Relaxed structures from a DFT study of the hcp Ru(0001) / 12.3 B atoms per nm² / hcp Ru(0001) junction

They can include metastable forms and reference structures, such as a clean host or a free molecule. Learned potentials proposed many of the starting structures, and made any amorphous part.

The stack (B7Ru90), relaxed in r2SCAN under constraints:
97
Lattice="8.1127 0 0 -4.0563 7.0258 0 0 0 33" pbc="T T F"
Ru 0 1.561 6.5
Ru 2.704 1.561 6.5
Ru 5.408 1.561 6.5
Ru -1.352 3.903 6.5
Ru 1.352 3.903 6.5
Ru 4.056 3.903 6.5
Ru -2.704 6.245 6.5
Ru 0 6.245 6.5
Ru 2.704 6.245 6.5
Ru 0 0 8.631
Ru 2.704 0 8.631
Ru 5.408 0 8.631
Ru -1.352 2.342 8.631
Ru 1.352 2.342 8.631
Ru 4.056 2.342 8.631
Ru -2.704 4.684 8.631
Ru 0 4.684 8.631
Ru 2.704 4.684 8.631
Ru 2.704 1.56 10.741
Ru -2.704 6.245 10.74
Ru -0.001 6.245 10.74
Ru -0.001 1.561 10.756
Ru 5.41 1.561 10.756
Ru -1.352 3.901 10.756
Ru 1.355 3.903 10.754
Ru 4.054 3.903 10.754
Ru 2.704 6.242 10.755
Ru 2.704 0 12.895
Ru -1.352 2.342 12.885
Ru 1.357 2.337 12.885
Ru 4.051 2.337 12.885
Ru -2.703 4.69 12.885
Ru -0.001 4.69 12.885
Ru 2.704 4.683 12.91
Ru -4.05 7.023 12.885
Ru 1.346 7.023 12.885
Ru 2.704 1.521 15.017
Ru -0.027 1.574 15.008
Ru 5.435 1.574 15.008
Ru -1.352 3.871 15.008
Ru 1.336 3.892 15.038
Ru 4.072 3.892 15.038
Ru -2.67 6.262 15.017
Ru -0.034 6.262 15.017
Ru 2.704 6.262 15.038
B 0.044 0.036 16.463
B 5.363 0.036 16.463
B 1.34 2.282 16.463
B 4.068 2.282 16.463
B -2.649 4.7 16.463
B -0.056 4.7 16.463
B 2.704 4.683 16.463
Ru 2.704 1.522 17.909
Ru -0.027 1.574 17.917
Ru 5.435 1.574 17.917
Ru -1.352 3.871 17.918
Ru 1.336 3.892 17.888
Ru 4.072 3.892 17.888
Ru -2.67 6.262 17.909
Ru -0.035 6.262 17.909
Ru 2.704 6.262 17.888
Ru 2.704 0 20.031
Ru -1.352 2.342 20.041
Ru 1.357 2.337 20.041
Ru 4.051 2.337 20.041
Ru -2.704 4.69 20.041
Ru -0.001 4.69 20.041
Ru 2.704 4.684 20.016
Ru -4.051 7.023 20.041
Ru 1.346 7.023 20.041
Ru -0.002 1.561 22.17
Ru 2.704 1.56 22.185
Ru 5.409 1.561 22.17
Ru -1.353 3.901 22.17
Ru 1.354 3.904 22.172
Ru 4.053 3.904 22.172
Ru -2.704 6.245 22.186
Ru -0.001 6.245 22.186
Ru 2.704 6.242 22.171
Ru -0.001 0 24.295
Ru 2.704 0 24.295
Ru 5.408 0 24.295
Ru -1.353 2.342 24.295
Ru 1.352 2.342 24.295
Ru 4.056 2.342 24.295
Ru -2.705 4.684 24.295
Ru -0.001 4.684 24.295
Ru 2.704 4.684 24.295
Ru -0.001 1.562 26.426
Ru 2.704 1.562 26.426
Ru 5.408 1.562 26.426
Ru -1.353 3.903 26.426
Ru 1.352 3.903 26.426
Ru 4.056 3.903 26.426
Ru -2.705 6.245 26.426
Ru -0.001 6.245 26.426
Ru 2.704 6.245 26.426

The stack (B7Ru90), relaxed in r2SCAN under constraints:
97
Lattice="8.1127 0 0 -4.0563 7.0258 0 0 0 33" pbc="T T F"
Ru 0 1.561 6.5
Ru 2.704 1.561 6.5
Ru 5.408 1.561 6.5
Ru -1.352 3.903 6.5
Ru 1.352 3.903 6.5
Ru 4.056 3.903 6.5
Ru -2.704 6.245 6.5
Ru 0 6.245 6.5
Ru 2.704 6.245 6.5
Ru 0 0 8.631
Ru 2.704 0 8.631
Ru 5.408 0 8.631
Ru -1.352 2.342 8.631
Ru 1.352 2.342 8.631
Ru 4.056 2.342 8.631
Ru -2.704 4.684 8.631
Ru 0 4.684 8.631
Ru 2.704 4.684 8.631
Ru 0 1.561 10.738
Ru -1.352 3.9 10.74
Ru 1.352 3.9 10.74
Ru 4.056 3.902 10.741
Ru 2.704 1.561 10.755
Ru 5.409 1.561 10.755
Ru -2.703 6.245 10.756
Ru 0 6.245 10.768
Ru 2.702 6.245 10.756
Ru 2.7 0.002 12.892
Ru 5.412 0.002 12.892
Ru -1.348 2.344 12.901
Ru 1.348 2.344 12.901
Ru 4.056 2.354 12.891
Ru 0 4.671 12.888
Ru 2.706 4.676 12.879
Ru 5.406 4.676 12.879
Ru -4.056 7.025 12.883
Ru 0 1.547 15.041
Ru 2.709 1.57 15.039
Ru 5.403 1.57 15.039
Ru -1.387 3.927 15.01
Ru 1.387 3.927 15.01
Ru 4.056 3.954 15.002
Ru -2.713 6.196 15.008
Ru 0 6.233 15.036
Ru 2.713 6.196 15.008
B -1.355 2.392 16.464
B 1.354 2.392 16.464
B 4.056 2.448 16.464
B 0 4.639 16.464
B 4.056 6.933 16.464
B -1.393 6.991 16.464
B 1.393 6.991 16.464
Ru 0 1.547 17.888
Ru 2.709 1.57 17.889
Ru 5.403 1.57 17.889
Ru -1.387 3.927 17.918
Ru 1.387 3.927 17.918
Ru 4.056 3.954 17.926
Ru -2.714 6.196 17.92
Ru 0 6.233 17.893
Ru 2.713 6.196 17.92
Ru 2.7 0.002 20.036
Ru 5.412 0.002 20.036
Ru -1.348 2.344 20.028
Ru 1.348 2.344 20.028
Ru 4.056 2.355 20.037
Ru 0 4.671 20.04
Ru 2.706 4.676 20.049
Ru 5.406 4.676 20.049
Ru -4.057 7.025 20.045
Ru 0 1.561 22.19
Ru 2.703 1.561 22.174
Ru 5.408 1.561 22.174
Ru -1.352 3.901 22.188
Ru 1.351 3.901 22.188
Ru 4.056 3.902 22.188
Ru -2.703 6.245 22.173
Ru 0 6.245 22.16
Ru 2.702 6.245 22.173
Ru 0 0 24.298
Ru 2.704 0 24.298
Ru 5.408 0 24.298
Ru -1.353 2.342 24.298
Ru 1.352 2.342 24.298
Ru 4.056 2.342 24.298
Ru -2.705 4.684 24.298
Ru 0 4.684 24.298
Ru 2.704 4.684 24.298
Ru 0 1.562 26.429
Ru 2.704 1.562 26.429
Ru 5.408 1.562 26.429
Ru -1.353 3.903 26.429
Ru 1.352 3.903 26.429
Ru 4.056 3.903 26.429
Ru -2.705 6.245 26.429
Ru 0 6.245 26.429
Ru 2.704 6.245 26.429

The stack (B7Ru90), relaxed in r2SCAN under constraints:
97
Lattice="8.1127 0 0 -4.0563 7.0258 0 0 0 33" pbc="T T F"
Ru 0 1.561 6.5
Ru 2.704 1.561 6.5
Ru 5.408 1.561 6.5
Ru -1.352 3.903 6.5
Ru 1.352 3.903 6.5
Ru 4.056 3.903 6.5
Ru -2.704 6.245 6.5
Ru 0 6.245 6.5
Ru 2.704 6.245 6.5
Ru 0 0 8.631
Ru 2.704 0 8.631
Ru 5.408 0 8.631
Ru -1.352 2.342 8.631
Ru 1.352 2.342 8.631
Ru 4.056 2.342 8.631
Ru -2.704 4.684 8.631
Ru 0 4.684 8.631
Ru 2.704 4.684 8.631
Ru 2.705 1.563 10.738
Ru 1.355 3.9 10.738
Ru 4.054 3.9 10.738
Ru 0.003 1.561 10.759
Ru 5.406 1.561 10.759
Ru -1.352 3.902 10.759
Ru -2.704 6.243 10.758
Ru 0.001 6.243 10.758
Ru 2.705 6.241 10.758
Ru 2.705 0.004 12.894
Ru 5.415 0.002 12.873
Ru 8.109 0.002 12.873
Ru 1.358 2.344 12.902
Ru 4.053 2.344 12.902
Ru 6.762 2.335 12.872
Ru 0.005 4.68 12.894
Ru 2.705 4.678 12.902
Ru 5.406 4.681 12.894
Ru 2.706 1.532 15.02
Ru 0.007 1.561 15.045
Ru 5.405 1.561 15.045
Ru -1.35 3.937 15.017
Ru 1.331 3.914 15.021
Ru 4.081 3.914 15.02
Ru -2.669 6.223 15.016
Ru -0.032 6.223 15.016
Ru 2.706 6.238 15.045
B -1.35 2.399 16.474
B 1.389 2.359 16.474
B 4.024 2.359 16.474
B 2.707 4.641 16.474
B -1.35 5.461 16.474
B -4 6.991 16.474
B 1.3 6.991 16.474
Ru 2.707 1.531 17.928
Ru 0.008 1.56 17.904
Ru 5.406 1.56 17.904
Ru -1.349 3.937 17.932
Ru 1.332 3.913 17.929
Ru 4.082 3.913 17.928
Ru -2.668 6.223 17.933
Ru -0.031 6.222 17.933
Ru 2.707 6.237 17.904
Ru 1.36 2.342 20.047
Ru 4.055 2.342 20.047
Ru 2.708 4.677 20.047
Ru 2.708 0.003 20.055
Ru 5.417 0.001 20.076
Ru 8.111 0.001 20.076
Ru 6.764 2.334 20.077
Ru 0.008 4.679 20.055
Ru 5.408 4.679 20.055
Ru 0.007 1.559 22.19
Ru 2.709 1.56 22.211
Ru 5.41 1.559 22.19
Ru -1.348 3.9 22.19
Ru 1.359 3.898 22.211
Ru 4.058 3.898 22.211
Ru -2.7 6.241 22.19
Ru 0.004 6.241 22.19
Ru 2.708 6.238 22.19
Ru -1.347 2.339 24.318
Ru 1.357 2.339 24.318
Ru 4.061 2.339 24.318
Ru -2.699 4.681 24.318
Ru 0.005 4.681 24.318
Ru 2.709 4.681 24.318
Ru -4.051 7.023 24.318
Ru -1.347 7.023 24.318
Ru 1.357 7.023 24.318
Ru 0.005 1.558 26.449
Ru 2.709 1.558 26.449
Ru 5.413 1.558 26.449
Ru -1.347 3.9 26.449
Ru 1.357 3.9 26.449
Ru 4.061 3.9 26.449
Ru -2.699 6.242 26.449
Ru 0.005 6.242 26.449
Ru 2.709 6.242 26.449

The stack (B7Ru90), relaxed in r2SCAN under constraints:
97
Lattice="8.1127 0 0 -4.0563 7.0258 0 0 0 33" pbc="T T F"
Ru 0 1.561 6.5
Ru 2.704 1.561 6.5
Ru 5.408 1.561 6.5
Ru -1.352 3.903 6.5
Ru 1.352 3.903 6.5
Ru 4.056 3.903 6.5
Ru -2.704 6.245 6.5
Ru 0 6.245 6.5
Ru 2.704 6.245 6.5
Ru 0 0 8.631
Ru 2.704 0 8.631
Ru 5.408 0 8.631
Ru -1.352 2.342 8.631
Ru 1.352 2.342 8.631
Ru 4.056 2.342 8.631
Ru -2.704 4.684 8.631
Ru 0 4.684 8.631
Ru 2.704 4.684 8.631
Ru 0.003 1.56 10.746
Ru -1.35 3.901 10.744
Ru 1.354 3.902 10.738
Ru 2.706 1.564 10.753
Ru 5.404 1.559 10.758
Ru 4.054 3.899 10.754
Ru -2.704 6.243 10.755
Ru 0.001 6.241 10.754
Ru 2.703 6.241 10.763
Ru -0.003 0.005 12.872
Ru 2.704 0 12.886
Ru 4.06 2.344 12.908
Ru 6.767 2.328 12.858
Ru 1.348 2.352 12.899
Ru -2.7 4.677 12.888
Ru 0.004 4.678 12.91
Ru 2.702 4.68 12.893
Ru 1.35 7.023 12.886
Ru -0.001 1.531 15.016
Ru 2.693 1.578 15.047
Ru -1.347 3.914 15.012
Ru 1.337 3.929 15.034
Ru 4.08 3.937 15.024
Ru -2.742 6.237 14.986
Ru -0.009 6.217 15.042
Ru 2.744 6.258 15.02
Ru 5.423 1.561 15.051
B 2.627 0.054 16.48
B -1.3 2.356 16.48
B 1.288 2.375 16.48
B 4.073 2.402 16.48
B 2.729 4.713 16.48
B -1.449 5.343 16.48
B 1.385 6.982 16.48
Ru -0.001 1.53 17.944
Ru 2.694 1.578 17.913
Ru 5.424 1.56 17.909
Ru -1.345 3.914 17.948
Ru 1.339 3.928 17.926
Ru 4.081 3.936 17.936
Ru -0.008 6.216 17.918
Ru 2.745 6.257 17.939
Ru -2.741 6.236 17.974
Ru 0.006 4.676 20.05
Ru -0.001 0.003 20.088
Ru -1.344 2.327 20.101
Ru 1.35 2.35 20.06
Ru 4.062 2.343 20.052
Ru -2.698 4.675 20.072
Ru 2.704 4.678 20.067
Ru -1.35 7.024 20.074
Ru 1.353 7.021 20.073
Ru 0.006 1.557 22.214
Ru 2.709 1.562 22.207
Ru 5.407 1.556 22.201
Ru -1.346 3.898 22.216
Ru 1.357 3.899 22.222
Ru 4.058 3.896 22.206
Ru -2.701 6.24 22.204
Ru 0.004 6.239 22.206
Ru 2.706 6.238 22.197
Ru -1.348 2.338 24.329
Ru 1.356 2.338 24.329
Ru 4.06 2.338 24.329
Ru -2.7 4.68 24.329
Ru 0.004 4.68 24.329
Ru 2.708 4.68 24.329
Ru -4.052 7.022 24.329
Ru -1.348 7.022 24.329
Ru 1.356 7.022 24.329
Ru 0.004 1.558 26.46
Ru 2.708 1.558 26.46
Ru 5.413 1.558 26.46
Ru -1.348 3.9 26.46
Ru 1.356 3.9 26.46
Ru 4.061 3.9 26.46
Ru -2.7 6.242 26.46
Ru 0.004 6.242 26.46
Ru 2.708 6.242 26.46

The stack (B7Ru90), relaxed in r2SCAN under constraints:
97
Lattice="8.1127 0 0 -4.0563 7.0258 0 0 0 33" pbc="T T F"
Ru 0 1.561 6.5
Ru 2.704 1.561 6.5
Ru 5.408 1.561 6.5
Ru -1.352 3.903 6.5
Ru 1.352 3.903 6.5
Ru 4.056 3.903 6.5
Ru -2.704 6.245 6.5
Ru 0 6.245 6.5
Ru 2.704 6.245 6.5
Ru 0 0 8.631
Ru 2.704 0 8.631
Ru 5.408 0 8.631
Ru -1.352 2.342 8.631
Ru 1.352 2.342 8.631
Ru 4.056 2.342 8.631
Ru -2.704 4.684 8.631
Ru 0 4.684 8.631
Ru 2.704 4.684 8.631
Ru -1.352 3.905 10.736
Ru 1.348 3.901 10.746
Ru 4.06 3.901 10.746
Ru 2.704 6.244 10.744
Ru -0.001 1.561 10.753
Ru 2.704 1.556 10.774
Ru 5.409 1.561 10.753
Ru -2.701 6.243 10.754
Ru -0.004 6.243 10.754
Ru 2.704 4.668 12.847
Ru -1.352 2.349 12.9
Ru 1.348 2.348 12.883
Ru 4.06 2.348 12.883
Ru 0.001 4.681 12.9
Ru 5.407 4.681 12.9
Ru -1.352 7.019 12.898
Ru 1.357 7.02 12.891
Ru 4.052 7.02 12.891
Ru 0.002 1.53 15.032
Ru 5.406 1.53 15.032
Ru 2.704 1.565 15.048
Ru 1.393 3.936 15.018
Ru 4.015 3.936 15.018
Ru 2.704 6.222 14.97
Ru -2.737 6.26 15.024
Ru 0.032 6.26 15.024
Ru -1.352 3.928 15.052
B 6.76 0.591 16.479
B -1.352 2.384 16.479
B 1.346 2.386 16.479
B 4.062 2.386 16.479
B 0.078 4.73 16.479
B 5.331 4.73 16.479
B -1.352 6.99 16.479
Ru 0.002 1.53 17.926
Ru 5.406 1.53 17.926
Ru 2.704 1.565 17.909
Ru -1.352 3.928 17.905
Ru 1.393 3.936 17.94
Ru 4.015 3.936 17.94
Ru -2.737 6.26 17.933
Ru 0.032 6.26 17.933
Ru 2.704 6.222 17.987
Ru -1.352 2.349 20.058
Ru 1.348 2.348 20.075
Ru 4.06 2.348 20.075
Ru 0.001 4.682 20.057
Ru 2.704 4.668 20.11
Ru 5.407 4.682 20.057
Ru -1.352 7.02 20.059
Ru 1.357 7.02 20.066
Ru 4.052 7.02 20.066
Ru -0.001 1.561 22.205
Ru 2.704 1.556 22.184
Ru 5.409 1.561 22.205
Ru -1.352 3.906 22.221
Ru 1.348 3.901 22.212
Ru 4.06 3.901 22.212
Ru -2.701 6.243 22.204
Ru -0.004 6.243 22.204
Ru 2.704 6.245 22.214
Ru 0 0 24.327
Ru 2.704 0 24.327
Ru 5.408 0 24.327
Ru -1.352 2.342 24.327
Ru 1.352 2.342 24.327
Ru 4.056 2.342 24.327
Ru -2.704 4.684 24.327
Ru 0 4.684 24.327
Ru 2.704 4.684 24.327
Ru 0 1.562 26.458
Ru 2.704 1.562 26.458
Ru 5.408 1.562 26.458
Ru -1.352 3.904 26.458
Ru 1.352 3.904 26.458
Ru 4.056 3.904 26.458
Ru -2.704 6.246 26.458
Ru 0 6.246 26.458
Ru 2.704 6.246 26.458

The stack (B7Ru90), relaxed in r2SCAN under constraints:
97
Lattice="8.1127 0 0 -4.0563 7.0258 0 0 0 33" pbc="T T F"
Ru 0 1.561 6.5
Ru 2.704 1.561 6.5
Ru 5.408 1.561 6.5
Ru -1.352 3.903 6.5
Ru 1.352 3.903 6.5
Ru 4.056 3.903 6.5
Ru -2.704 6.245 6.5
Ru 0 6.245 6.5
Ru 2.704 6.245 6.5
Ru 0 0 8.631
Ru 2.704 0 8.631
Ru 5.408 0 8.631
Ru -1.352 2.342 8.631
Ru 1.352 2.342 8.631
Ru 4.056 2.342 8.631
Ru -2.704 4.684 8.631
Ru 0 4.684 8.631
Ru 2.704 4.684 8.631
Ru 2.708 1.559 10.738
Ru 1.356 3.903 10.745
Ru 4.059 3.9 10.745
Ru 0.002 6.246 10.738
Ru 2.704 6.246 10.745
Ru 0 1.562 10.768
Ru 5.406 1.558 10.754
Ru -1.35 3.901 10.768
Ru -2.7 6.245 10.762
Ru 2.715 0.004 12.883
Ru 1.369 2.343 12.895
Ru 4.046 2.34 12.905
Ru 6.756 2.336 12.893
Ru 0.012 4.694 12.895
Ru 2.723 4.693 12.867
Ru 5.405 4.684 12.879
Ru 1.347 7.014 12.905
Ru 4.058 7.019 12.879
Ru 2.669 1.52 15.011
Ru 5.376 1.538 15.049
Ru 0.036 1.563 15.026
Ru -1.327 3.922 15.026
Ru 1.339 3.891 14.999
Ru -0.051 6.229 15.011
Ru -2.661 6.263 15.016
Ru 4.055 3.897 15.051
Ru 2.702 6.241 15.05
B 3.952 2.291 16.479
B 6.707 2.301 16.479
B 0.116 3.182 16.479
B -2.662 4.732 16.479
B 2.665 4.656 16.479
B -3.986 7.025 16.479
B 1.26 6.952 16.479
Ru 2.67 1.518 17.948
Ru 5.377 1.538 17.91
Ru 0.037 1.562 17.932
Ru -1.326 3.922 17.932
Ru 4.056 3.896 17.908
Ru -0.049 6.227 17.948
Ru 2.703 6.241 17.908
Ru -2.66 6.262 17.942
Ru 1.341 3.89 17.959
Ru 2.718 0.001 20.075
Ru 1.372 2.341 20.064
Ru 4.048 2.338 20.054
Ru 6.758 2.334 20.066
Ru 0.014 4.692 20.063
Ru 2.725 4.691 20.091
Ru 5.408 4.682 20.079
Ru 1.349 7.012 20.053
Ru 4.06 7.017 20.08
Ru 0.004 1.559 22.191
Ru 2.712 1.556 22.22
Ru 5.41 1.555 22.205
Ru -1.346 3.898 22.19
Ru 1.36 3.9 22.214
Ru 4.062 3.897 22.214
Ru -2.697 6.243 22.197
Ru 0.006 6.243 22.22
Ru 2.708 6.243 22.214
Ru -1.347 2.338 24.328
Ru 1.357 2.338 24.328
Ru 4.061 2.338 24.328
Ru -2.699 4.68 24.328
Ru 0.005 4.68 24.328
Ru 2.709 4.68 24.328
Ru -4.051 7.022 24.328
Ru -1.347 7.022 24.328
Ru 1.357 7.022 24.328
Ru 0.005 1.558 26.459
Ru 2.709 1.558 26.459
Ru 5.413 1.558 26.459
Ru -1.347 3.9 26.459
Ru 1.357 3.9 26.459
Ru 4.061 3.9 26.459
Ru -2.699 6.242 26.459
Ru 0.005 6.242 26.459
Ru 2.709 6.242 26.459

The stack (B7Ru90), relaxed in r2SCAN under constraints:
97
Lattice="8.1127 0 0 -4.0563 7.0258 0 0 0 33" pbc="T T F"
Ru 0 1.561 6.5
Ru 2.704 1.561 6.5
Ru 5.408 1.561 6.5
Ru -1.352 3.903 6.5
Ru 1.352 3.903 6.5
Ru 4.056 3.903 6.5
Ru -2.704 6.245 6.5
Ru 0 6.245 6.5
Ru 2.704 6.245 6.5
Ru 0 0 8.631
Ru 2.704 0 8.631
Ru 5.408 0 8.631
Ru -1.352 2.342 8.631
Ru 1.352 2.342 8.631
Ru 4.056 2.342 8.631
Ru -2.704 4.684 8.631
Ru 0 4.684 8.631
Ru 2.704 4.684 8.631
Ru 1.353 3.904 10.749
Ru -2.701 6.244 10.747
Ru 0.003 6.245 10.734
Ru 2.7 6.24 10.744
Ru 0.001 1.56 10.761
Ru 2.708 1.557 10.756
Ru 5.406 1.555 10.758
Ru -1.349 3.903 10.756
Ru 4.053 3.899 10.762
Ru 1.358 2.339 12.899
Ru 4.061 2.341 12.879
Ru 6.753 2.343 12.875
Ru 0.002 4.693 12.9
Ru 2.706 4.685 12.895
Ru 5.404 4.679 12.854
Ru -1.35 7.019 12.907
Ru 1.354 7.022 12.901
Ru 4.058 7.003 12.863
Ru 0.005 1.541 14.99
Ru 2.68 1.531 15.036
Ru 5.435 1.571 15.028
Ru -1.36 3.886 15.028
Ru 1.348 3.882 15.041
Ru -2.711 6.279 15.023
Ru -0.013 6.283 15.028
Ru 2.73 6.271 15.024
Ru 4.058 3.9 15.054
B 5.441 0.028 16.484
B 1.332 0.771 16.484
B 4.051 2.284 16.483
B -0.046 2.985 16.483
B -2.697 4.732 16.484
B 2.696 4.723 16.484
B -0.017 4.776 16.483
Ru 2.681 1.53 17.931
Ru 5.436 1.57 17.939
Ru -1.359 3.886 17.939
Ru 1.348 3.882 17.926
Ru 4.059 3.899 17.913
Ru -2.709 6.278 17.944
Ru -0.012 6.282 17.939
Ru 2.731 6.27 17.942
Ru 0.005 1.541 17.977
Ru 1.36 2.338 20.068
Ru 4.063 2.339 20.088
Ru 6.755 2.342 20.092
Ru 0.004 4.691 20.067
Ru 2.708 4.683 20.072
Ru 5.407 4.678 20.113
Ru -1.348 7.018 20.06
Ru 1.356 7.02 20.066
Ru 4.06 7.002 20.104
Ru 0.005 1.557 22.206
Ru 2.711 1.554 22.211
Ru 5.409 1.553 22.209
Ru -1.346 3.901 22.211
Ru 1.356 3.901 22.218
Ru 4.056 3.896 22.205
Ru -2.697 6.241 22.22
Ru 0.007 6.243 22.233
Ru 2.703 6.238 22.223
Ru -1.348 2.339 24.336
Ru 1.356 2.339 24.336
Ru 4.061 2.339 24.336
Ru -2.7 4.68 24.336
Ru 0.004 4.68 24.336
Ru 2.708 4.68 24.336
Ru -4.052 7.022 24.336
Ru -1.348 7.022 24.336
Ru 1.356 7.022 24.336
Ru 0.004 1.558 26.467
Ru 2.708 1.558 26.467
Ru 5.413 1.558 26.467
Ru -1.348 3.9 26.467
Ru 1.356 3.9 26.467
Ru 4.061 3.9 26.467
Ru -2.7 6.242 26.467
Ru 0.004 6.242 26.467
Ru 2.708 6.242 26.467

The stack (B7Ru90), relaxed in r2SCAN under constraints:
97
Lattice="8.1127 0 0 -4.0563 7.0258 0 0 0 33" pbc="T T F"
Ru 0 1.561 6.5
Ru 2.704 1.561 6.5
Ru 5.408 1.561 6.5
Ru -1.352 3.903 6.5
Ru 1.352 3.903 6.5
Ru 4.056 3.903 6.5
Ru -2.704 6.245 6.5
Ru 0 6.245 6.5
Ru 2.704 6.245 6.5
Ru 0 0 8.631
Ru 2.704 0 8.631
Ru 5.408 0 8.631
Ru -1.352 2.342 8.631
Ru 1.352 2.342 8.631
Ru 4.056 2.342 8.631
Ru -2.704 4.684 8.631
Ru 0 4.684 8.631
Ru 2.704 4.684 8.631
Ru 0.003 1.556 10.74
Ru 2.704 1.558 10.735
Ru -2.702 6.245 10.743
Ru 2.704 6.245 10.746
Ru 5.405 1.558 10.755
Ru -1.353 3.9 10.769
Ru 1.351 3.898 10.756
Ru 4.058 3.898 10.763
Ru -0.003 6.25 10.756
Ru 2.698 0.015 12.905
Ru 1.356 2.336 12.906
Ru 4.046 2.335 12.897
Ru 6.761 2.33 12.9
Ru -2.708 4.691 12.889
Ru 0.006 4.692 12.87
Ru 2.698 4.691 12.854
Ru 1.357 7.018 12.882
Ru 4.055 7.009 12.867
Ru 0.013 1.573 15.012
Ru 2.7 1.601 15.019
Ru 5.394 1.601 15.02
Ru -1.388 3.892 15.021
Ru 1.36 3.88 15.032
Ru 4.077 3.885 15.018
Ru -2.703 6.232 15.023
Ru -0.012 6.276 15.049
Ru 2.714 6.243 15.052
B 0.044 0.018 16.482
B 2.649 0.082 16.482
B 5.419 0.07 16.482
B 0.011 3.003 16.482
B 5.369 3.12 16.482
B 2.743 4.63 16.482
B -0.032 4.753 16.482
Ru 2.7 1.601 17.945
Ru 5.393 1.601 17.944
Ru -1.388 3.892 17.943
Ru 1.359 3.88 17.932
Ru 4.077 3.885 17.947
Ru -2.703 6.232 17.941
Ru 2.714 6.243 17.912
Ru -0.012 6.276 17.916
Ru 0.012 1.573 17.952
Ru 2.698 0.015 20.059
Ru 1.356 2.336 20.059
Ru 4.046 2.335 20.068
Ru 6.761 2.33 20.065
Ru -2.708 4.691 20.075
Ru 0.006 4.692 20.095
Ru 2.698 4.691 20.111
Ru 1.357 7.018 20.083
Ru 4.055 7.009 20.097
Ru 0.003 1.557 22.224
Ru 2.704 1.558 22.23
Ru 5.405 1.559 22.209
Ru -1.353 3.9 22.195
Ru 1.351 3.898 22.208
Ru 4.058 3.898 22.201
Ru -2.702 6.246 22.222
Ru -0.003 6.25 22.208
Ru 2.704 6.245 22.219
Ru 0 0 24.334
Ru 2.704 0 24.334
Ru 5.408 0 24.334
Ru -1.352 2.342 24.334
Ru 1.352 2.342 24.334
Ru 4.056 2.342 24.334
Ru -2.704 4.684 24.334
Ru 0 4.684 24.334
Ru 2.704 4.684 24.334
Ru 0 1.562 26.465
Ru 2.704 1.562 26.465
Ru 5.408 1.562 26.465
Ru -1.352 3.904 26.465
Ru 1.352 3.904 26.465
Ru 4.056 3.904 26.465
Ru -2.704 6.246 26.465
Ru 0 6.246 26.465
Ru 2.704 6.246 26.465

The stack (B7Ru90), relaxed in r2SCAN under constraints:
97
Lattice="8.1127 0 0 -4.0563 7.0258 0 0 0 33" pbc="T T F"
Ru 0 1.561 6.5
Ru 2.704 1.561 6.5
Ru 5.408 1.561 6.5
Ru -1.352 3.903 6.5
Ru 1.352 3.903 6.5
Ru 4.056 3.903 6.5
Ru -2.704 6.245 6.5
Ru 0 6.245 6.5
Ru 2.704 6.245 6.5
Ru 0 0 8.631
Ru 2.704 0 8.631
Ru 5.408 0 8.631
Ru -1.352 2.342 8.631
Ru 1.352 2.342 8.631
Ru 4.056 2.342 8.631
Ru -2.704 4.684 8.631
Ru 0 4.684 8.631
Ru 2.704 4.684 8.631
Ru 4.06 3.902 10.746
Ru -2.701 6.242 10.747
Ru 2.703 6.245 10.746
Ru 0.003 1.561 10.755
Ru 2.703 1.561 10.751
Ru 5.405 1.558 10.755
Ru -1.353 3.902 10.75
Ru 1.353 3.9 10.756
Ru 0 6.249 10.754
Ru 2.698 0.003 12.885
Ru 1.352 2.342 12.912
Ru 4.05 2.346 12.885
Ru 6.755 2.342 12.881
Ru -2.704 4.683 12.902
Ru -0.004 4.688 12.881
Ru 2.718 4.688 12.865
Ru 1.353 7.025 12.896
Ru 4.06 7.011 12.865
Ru 0 1.54 15.023
Ru 5.379 1.526 15.013
Ru 2.684 1.571 15.03
Ru -1.39 3.922 15.029
Ru 1.368 3.911 15.022
Ru 4.08 3.916 15.025
Ru -2.704 6.217 15.025
Ru 0.015 6.285 15.013
Ru 2.683 6.255 15.016
B 2.695 0.006 16.476
B 4.043 2.344 16.476
B 6.64 2.291 16.476
B 0.123 3.049 16.476
B 2.747 4.713 16.476
B -0.021 4.809 16.476
B 4.05 6.969 16.476
Ru 0 1.54 17.929
Ru 5.379 1.526 17.939
Ru 2.684 1.571 17.922
Ru -1.39 3.922 17.922
Ru 1.368 3.911 17.93
Ru 4.08 3.916 17.926
Ru -2.705 6.217 17.927
Ru 0.015 6.285 17.938
Ru 2.683 6.255 17.936
Ru 1.351 2.342 20.04
Ru 2.697 0.003 20.067
Ru 5.409 -0.001 20.056
Ru 4.05 2.346 20.067
Ru 6.755 2.342 20.071
Ru -2.704 4.683 20.05
Ru -0.004 4.688 20.071
Ru 2.718 4.688 20.087
Ru 4.059 7.011 20.087
Ru 0.002 1.561 22.197
Ru 2.703 1.561 22.201
Ru 5.404 1.558 22.197
Ru -1.353 3.903 22.202
Ru 1.353 3.901 22.196
Ru 4.06 3.902 22.206
Ru -2.702 6.242 22.205
Ru 0 6.249 22.198
Ru 2.702 6.245 22.206
Ru -0.001 0 24.321
Ru 2.704 0 24.321
Ru 5.408 0 24.321
Ru -1.353 2.342 24.321
Ru 1.352 2.342 24.321
Ru 4.056 2.342 24.321
Ru -2.705 4.684 24.321
Ru -0.001 4.684 24.321
Ru 2.704 4.684 24.321
Ru -0.001 1.562 26.452
Ru 2.704 1.562 26.452
Ru 5.408 1.562 26.452
Ru -1.353 3.904 26.452
Ru 1.352 3.904 26.452
Ru 4.056 3.904 26.452
Ru -2.705 6.245 26.452
Ru -0.001 6.245 26.452
Ru 2.704 6.245 26.452
